Relaxed crystal structures

RbLaS4 (P4/nbm), relaxed in HSE06:
{"group": "P4/nbm", "origin": 2, "cell": {"a": 6.159, "c": 8.398}, "sites": [["Rb", "2a", 0.25, 0.25, 0], ["La", "2b", 0.25, 0.25, 0.5], ["S", "8m", 0.1298, 0.8702, 0.2956]]}

RbLaSe4 (P4/nbm), relaxed in HSE06:
{"group": "P4/nbm", "origin": 2, "cell": {"a": 6.461, "c": 8.77}, "sites": [["Rb", "2a", 0.25, 0.25, 0], ["La", "2b", 0.25, 0.25, 0.5], ["Se", "8m", 0.1195, 0.8805, 0.293]]}

TlLaF4 (P4/mmm), relaxed in HSE06:
{"group": "P4/mmm", "cell": {"a": 4.107, "c": 6.668}, "sites": [["Tl", "1a", 0, 0, 0], ["La", "1d", 0.5, 0.5, 0.5], ["F", "4i", 0, 0.5, 0.3014]]}

TlLaF4 (Pnma), relaxed in HSE06:
{"group": "Pnma", "cell": {"a": 6.412, "b": 3.865, "c": 16.803}, "sites": [["La", "4c", 0.2532, 0.25, 0.4426], ["Tl", "4c", 0.7933, 0.75, 0.2993], ["F", "4c", 0.3674, 0.75, 0.5322], ["F", "4c", -0.0037, 0.75, 0.4453], ["F", "4c", 0.39, 0.75, 0.3719], ["F", "4c", 0.0845, 0.25, 0.3182]]}
